Relaxed point defects in Y2Ir2Si (C2/c)

Each is one defect in a periodic cell, named by the atoms that it adds and removes. Nearby atoms may have rearranged, and its site needn't be the most stable one. Unless it was free, the lattice is the bulk crystal's, which may come from another functional.

One interstitial Br atom (BrIr32Si16Y32), relaxed in r2SCAN with the lattice free:
81
Lattice="-1.5205 11.0719 7.4085 3.1277 0.0327 -14.8485 -11.3034 -0.0552 7.4436" pbc="T T T"
Y 1.187 0.779 -12.25
Ir 1.149 3.559 -11.203
Y -1.291 2.039 -10.068
Si 1.953 2.163 -9.325
Y -4.526 2.024 -8.536
Y 0.35 4.765 -8.518
Ir 0.343 2.035 -7.478
Ir -2.053 0.883 -7.42
Ir 0.465 7.554 -7.396
Ir -2.064 6.269 -7.232
Y -6.891 0.758 -6.297
Y -2.06 3.547 -6.311
Si -3.67 0.624 -5.576
Si -3.765 6.138 -5.532
Y -0.426 0.841 -4.793
Y -5.283 3.504 -4.804
Y -0.37 6.323 -4.795
Ir -0.411 3.579 -3.774
Ir -0.386 9.09 -3.788
Ir -5.299 0.692 -3.738
Ir -7.687 1.963 -3.669
Ir -2.808 4.814 -3.685
Ir -5.325 6.294 -3.717
Ir -2.794 10.329 -3.725
Y -2.808 2.021 -2.564
Y -7.756 4.731 -2.626
Y -2.823 7.605 -2.629
Si -4.424 4.956 -1.901
Si -4.425 10.522 -1.902
Si -9.311 7.736 -1.848
Y -1.026 10.408 -1.306
Y -6.074 1.942 -1.131
Y -1.187 4.801 -1.144
Y -6.054 7.526 -1.089
Ir -6.066 4.656 -0.173
Ir -1.237 7.528 -0.064
Ir -6.036 10.351 -0.062
Ir -1.2 2.037 -0.036
Ir -8.475 3.438 0
Ir -3.563 6.219 -0.004
Ir -8.403 9.04 0.049
Ir -3.63 0.73 0.087
Y -3.364 9.327 0.694
Y -8.506 0.682 1.092
Y -3.562 3.466 1.098
Y -8.456 6.192 1.121
Si -5.274 0.534 1.845
Si -10.085 3.301 1.848
Si -5.367 5.704 1.793
Si -10.019 8.893 1.879
Y -6.921 3.375 2.559
Y -6.924 9.058 2.565
Y -2.059 6.302 2.673
Br -4.406 8.011 2.695
Ir -6.89 0.687 3.647
Ir -6.912 6.121 3.696
Ir -1.839 9.208 3.689
Ir -9.264 1.981 3.757
Ir -4.436 4.664 3.766
Ir -9.222 7.518 3.765
Ir -4.232 10.506 3.761
Y -9.218 4.747 4.815
Y -9.177 10.261 4.814
Y -4.412 7.544 5.308
Si -10.868 2.199 5.584
Si -5.979 4.925 5.625
Si -10.87 7.689 5.566
Si -5.904 10.441 5.565
Y -2.695 10.395 6.31
Y -7.684 7.498 6.381
Ir -7.649 4.754 7.401
Ir -7.61 10.27 7.357
Ir -10.041 3.494 7.488
Ir -10.05 9.01 7.466
Y -5.128 9.049 8.536
Y -10.108 6.217 8.57
Si -11.641 3.302 9.306
Si -11.638 8.802 9.287
Y -8.409 9.009 9.972
Ir -10.813 7.442 11.191
Y -10.814 10.282 12.228
